Relaxed crystal structures

Ti3VSn2N2 (P3m1), relaxed in r2SCAN:
{"group": "P3m1", "cell": {"a": 3.156, "c": 13.158}, "sites": [["Ti", "1a", 0, 0, 0], ["Ti", "1a", 0, 0, 0.3518], ["Ti", "1b", "1/3", "2/3", 0.5102], ["V", "1b", "1/3", "2/3", 0.8538], ["Sn", "1a", 0, 0, 0.6864], ["Sn", "1b", "1/3", "2/3", 0.1767], ["N", "1c", "2/3", "1/3", 0.4311], ["N", "1c", "2/3", "1/3", 0.9235]]}

NaSnTa2S4 (P3m1), relaxed in r2SCAN:
{"group": "P3m1", "cell": {"a": 3.359, "c": 15.904}, "sites": [["Sn", "1a", 0, 0, 0], ["S", "1a", 0, 0, 0.1782], ["Ta", "1b", "1/3", "2/3", 0.2742], ["S", "1a", 0, 0, 0.373], ["Na", "1b", "1/3", "2/3", 0.5005], ["S", "1a", 0, 0, 0.6269], ["Ta", "1c", "2/3", "1/3", 0.7255], ["S", "1a", 0, 0, 0.8215]]}

Sc4SnN3 (P3m1), relaxed in PBE:
{"group": "P3m1", "cell": {"a": 3.242, "c": 12.526}, "sites": [["Sn", "1b", "1/3", "2/3", 0], ["Sc", "1a", 0, 0, 0.2005], ["N", "1b", "1/3", "2/3", 0.2905], ["Sc", "1c", "2/3", "1/3", 0.401], ["N", "1a", 0, 0, 0.5019], ["Sc", "1b", "1/3", "2/3", 0.6006], ["N", "1c", "2/3", "1/3", 0.7137], ["Sc", "1a", 0, 0, 0.8008]]}

Sc4SnN3 (P3m1), relaxed in r2SCAN:
{"group": "P3m1", "cell": {"a": 3.233, "c": 12.454}, "sites": [["Sn", "1b", "1/3", "2/3", 0], ["Sc", "1a", 0, 0, 0.1991], ["N", "1b", "1/3", "2/3", 0.2905], ["Sc", "1c", "2/3", "1/3", 0.4004], ["N", "1a", 0, 0, 0.502], ["Sc", "1b", "1/3", "2/3", 0.6011], ["N", "1c", "2/3", "1/3", 0.7139], ["Sc", "1a", 0, 0, 0.8022]]}

Sc4SnCN2 (P3m1), relaxed in r2SCAN:
{"group": "P3m1", "cell": {"a": 3.28, "c": 12.668}, "sites": [["Sn", "1b", "1/3", "2/3", 0], ["Sc", "1a", 0, 0, 0.2], ["N", "1b", "1/3", "2/3", 0.2816], ["Sc", "1c", "2/3", "1/3", 0.4027], ["C", "1a", 0, 0, 0.5018], ["Sc", "1b", "1/3", "2/3", 0.6002], ["N", "1c", "2/3", "1/3", 0.7227], ["Sc", "1a", 0, 0, 0.8014]]}

Lu4SnCN2 (P3m1), relaxed in PBE:
{"group": "P3m1", "cell": {"a": 3.445, "c": 13.303}, "sites": [["Sn", "1b", "1/3", "2/3", 0], ["Lu", "1a", 0, 0, 0.1967], ["N", "1b", "1/3", "2/3", 0.2794], ["Lu", "1c", "2/3", "1/3", 0.402], ["C", "1a", 0, 0, 0.5014], ["Lu", "1b", "1/3", "2/3", 0.6005], ["N", "1c", "2/3", "1/3", 0.7243], ["Lu", "1a", 0, 0, 0.8046]]}

Y4SnCN2 (P3m1), relaxed in PBE:
{"group": "P3m1", "cell": {"a": 3.532, "c": 13.735}, "sites": [["Sn", "1b", "1/3", "2/3", 0], ["Y", "1a", 0, 0, 0.1931], ["N", "1b", "1/3", "2/3", 0.2801], ["Y", "1c", "2/3", "1/3", 0.3972], ["N", "1a", 0, 0, 0.4869], ["Y", "1b", "1/3", "2/3", 0.6], ["C", "1c", "2/3", "1/3", 0.708], ["Y", "1a", 0, 0, 0.8002]]}

Lu4SnCN2 (P3m1), relaxed in r2SCAN:
{"group": "P3m1", "cell": {"a": 3.42, "c": 13.235}, "sites": [["Sn", "1b", "1/3", "2/3", 0], ["Lu", "1a", 0, 0, 0.1931], ["N", "1b", "1/3", "2/3", 0.2815], ["Lu", "1c", "2/3", "1/3", 0.3982], ["N", "1a", 0, 0, 0.4877], ["Lu", "1b", "1/3", "2/3", 0.6016], ["C", "1c", "2/3", "1/3", 0.7082], ["Lu", "1a", 0, 0, 0.8005]]}
